Relaxed crystal structures

HoTe3 (Cmcm), relaxed in r2SCAN+rVV10:
{"group": "Cmcm", "cell": {"a": 4.297, "b": 25.805, "c": 4.299}, "sites": [["Ho", "4c", 0, 0.171, 0.25], ["Te", "4c", 0, 0.2937, 0.25], ["Te", "4c", 0, 0.5735, 0.25], ["Te", "4c", 0, 0.9265, 0.25]]}

SbTe3 (R-3m), relaxed in r2SCAN+rVV10:
{"group": "R-3m", "cell": {"a": 4.454, "c": 21.933}, "sites": [["Sb", "3a", 0, 0, 0], ["Te", "3b", 0, 0, 0.5], ["Te", "6c", 0, 0, 0.2537]]}

GeTe3 (C2/m), relaxed in r2SCAN+rVV10:
{"group": "C2/m", "cell": {"a": 7.261, "b": 4.133, "c": 15.875, "beta": 103.15}, "sites": [["Ge", "4i", 0.1306, 0, 0.3843], ["Te", "2a", 0, 0, 0], ["Te", "2d", 0, 0.5, 0.5], ["Te", "4i", 0.2488, 0, 0.7162], ["Te", "4i", 0.4018, 0, 0.1255]]}

AsTe3 (C2/m), no spin, relaxed in r2SCAN+rVV10:
{"group": "C2/m", "cell": {"a": 7.147, "b": 4.122, "c": 16.342, "beta": 98.89}, "sites": [["As", "4i", 0.129, 0, 0.3878], ["Te", "2a", 0, 0, 0], ["Te", "2d", 0, 0.5, 0.5], ["Te", "4i", 0.2396, 0, 0.7097], ["Te", "4i", 0.3749, 0, 0.1168]]}

AsTe3 (P2/m), no spin, relaxed in r2SCAN+rVV10:
{"group": "P2/m", "cell": {"a": 5.899, "b": 4.098, "c": 10.843, "beta": 101.74}, "sites": [["As", "2m", 0.1077, 0, 0.3748], ["Te", "1b", 0, 0.5, 0], ["Te", "1h", 0.5, 0.5, 0.5], ["Te", "2m", 0.2858, 0, 0.1653], ["Te", "2n", 0.2099, 0.5, 0.699]]}

AsTe3 (P21/m), no spin, relaxed in r2SCAN+rVV10:
{"group": "P2_1/m", "cell": {"a": 5.822, "b": 4.15, "c": 9.763, "beta": 101.2}, "sites": [["As", "2e", 0.0615, 0.25, 0.1801], ["Te", "2e", 0.2572, 0.25, 0.9323], ["Te", "2e", 0.5812, 0.25, 0.705], ["Te", "2e", 0.8266, 0.25, 0.4368]]}

BiTe3 (C2), relaxed in r2SCAN+rVV10:
{"group": "C2", "cell": {"a": 7.566, "b": 4.419, "c": 16.413, "beta": 98.52}, "sites": [["Te", "4c", 0.1755, 0, 0.0556], ["Te", "4c", 0.0529, 0.6034, 0.1837], ["Bi", "4c", 0.9305, 0.0815, 0.3076], ["Te", "4c", 0.8002, 0.6076, 0.4161]]}

AsTe3 (C2), relaxed in r2SCAN+rVV10:
{"group": "C2", "cell": {"a": 7.165, "b": 4.305, "c": 15.58, "beta": 98.03}, "sites": [["Te", "4c", 0.1722, 0, 0.0642], ["Te", "4c", 0.0613, 0.6088, 0.2021], ["As", "4c", 0.9539, 0.0431, 0.3158], ["Te", "4c", 0.8086, 0.615, 0.4195]]}

AsTe3 (C2), no spin, relaxed in r2SCAN+rVV10:
{"group": "C2", "cell": {"a": 7.742, "b": 4.143, "c": 15.427, "beta": 100.82}, "sites": [["Te", "4c", 0.1531, 0, 0.0677], ["Te", "4c", 0.0712, 0.4439, 0.2014], ["Te", "4c", 0.9968, -0.0014, 0.3378], ["As", "4c", 0.294, 0.0289, 0.4561]]}
